Relaxed surfaces of Sr2OC2 (Pnma)

Miller indices refer to the conventional cell with roughly a = 7.2 Å, b = 6.7 Å, c = 14.3 Å. A slab's termination, or an adsorbate's site, needn't be the most stable one. Unless it was free, the lattice is the bulk crystal's, which may come from another functional.

A (001) slab (16 C, 8 O and 16 Sr atoms), relaxed in RPBE with the first 20 atoms held:
40
Lattice="6.6849 0 0 0 7.1464 0 0 0 30.2852" pbc="T T F"
Sr 5.014 0.78 11.817
Sr 1.671 3.235 11.923
C 0.012 5.671 12.47
C 3.33 5.671 12.47
O 0.014 1.936 13.119
O 3.328 1.936 13.119
C 3.347 5.362 13.696
C 6.68 5.362 13.696
Sr 1.671 0.596 14.26
Sr 5.014 3.077 14.427
Sr 1.671 4.07 15.858
Sr 5.014 6.551 16.025
C 0.004 1.784 16.589
C 3.338 1.784 16.589
O 3.356 5.21 17.166
O 6.671 5.21 17.166
C 3.355 1.475 17.815
C 6.672 1.475 17.815
Sr 5.014 3.911 18.362
Sr 1.671 6.366 18.468
Sr 5.014 6.813 7.743
Sr 1.671 3.797 8.088
C 3.429 1.637 8.648
C 6.599 1.637 8.648
O 0.004 5.418 8.736
O 3.338 5.418 8.736
C 0.062 2.183 9.778
C 3.281 2.183 9.778
Sr 1.671 6.8 9.93
Sr 5.014 4.328 10.189
Sr 1.671 2.818 20.096
Sr 5.014 0.347 20.355
C 3.404 4.963 20.507
C 6.623 4.963 20.507
O 3.347 1.729 21.549
O 6.68 1.729 21.549
C 0.086 5.51 21.637
C 3.256 5.51 21.637
Sr 5.014 3.349 22.197
Sr 1.671 0.333 22.542

A (001) slab with N added as an adsorbate (16 C, 1 N, 8 O and 16 Sr atoms, net moment 0.7 μB), relaxed in RPBE with the first 30 atoms held:
41
Lattice="6.6849 0 0 0 7.1464 0 0 0 30.2852" pbc="T T F"
Sr 5.014 6.813 6.493
Sr 1.671 3.797 6.838
C 3.429 1.637 7.398
C 6.599 1.637 7.398
O 0.004 5.418 7.486
O 3.338 5.418 7.486
C 0.062 2.183 8.528
C 3.281 2.183 8.528
Sr 1.671 6.8 8.68
Sr 5.014 4.328 8.939
Sr 5.014 0.78 10.567
Sr 1.671 3.235 10.673
C 0.012 5.671 11.22
C 3.33 5.671 11.22
O 0.014 1.936 11.869
O 3.328 1.936 11.869
C 3.347 5.362 12.446
C 6.68 5.362 12.446
Sr 1.671 0.596 13.01
Sr 5.014 3.077 13.177
Sr 1.671 4.07 14.608
Sr 5.014 6.551 14.775
C 0.004 1.784 15.339
C 3.338 1.784 15.339
O 3.356 5.21 15.916
O 6.671 5.21 15.916
C 3.355 1.475 16.565
C 6.672 1.475 16.565
Sr 5.014 3.911 17.112
Sr 1.671 6.366 17.218
Sr 5.014 0.323 18.727
Sr 1.671 2.686 19.03
C 0.187 5.161 19.258
C 3.155 5.161 19.259
O 0.001 1.315 20.239
O 3.339 1.314 20.238
C 3.957 4.807 20.168
C 6.07 4.806 20.168
N 5.014 4.509 20.966
Sr 1.67 6.897 21.01
Sr 5.012 2.05 21.749

A (001) slab (16 C, 8 O and 16 Sr atoms), relaxed in RPBE with the first 30 atoms held:
40
Lattice="6.6849 0 0 0 7.1464 0 0 0 30.2852" pbc="T T F"
Sr 5.014 6.813 6.493
Sr 1.671 3.797 6.838
C 3.429 1.637 7.398
C 6.599 1.637 7.398
O 0.004 5.418 7.486
O 3.338 5.418 7.486
C 0.062 2.183 8.528
C 3.281 2.183 8.528
Sr 1.671 6.8 8.68
Sr 5.014 4.328 8.939
Sr 5.014 0.78 10.567
Sr 1.671 3.235 10.673
C 0.012 5.671 11.22
C 3.33 5.671 11.22
O 0.014 1.936 11.869
O 3.328 1.936 11.869
C 3.347 5.362 12.446
C 6.68 5.362 12.446
Sr 1.671 0.596 13.01
Sr 5.014 3.077 13.177
Sr 1.671 4.07 14.608
Sr 5.014 6.551 14.775
C 0.004 1.784 15.339
C 3.338 1.784 15.339
O 3.356 5.21 15.916
O 6.671 5.21 15.916
C 3.355 1.475 16.565
C 6.672 1.475 16.565
Sr 5.014 3.911 17.112
Sr 1.671 6.366 17.218
Sr 5.019 0.216 18.89
Sr 1.676 2.716 19.149
C 0.037 5.15 19.309
C 3.297 5.174 19.296
O 0.019 1.327 20.323
O 3.338 1.328 20.327
C 3.408 4.725 20.471
C 6.636 4.739 20.501
Sr 1.678 6.866 21.032
Sr 5.022 2.752 21.291
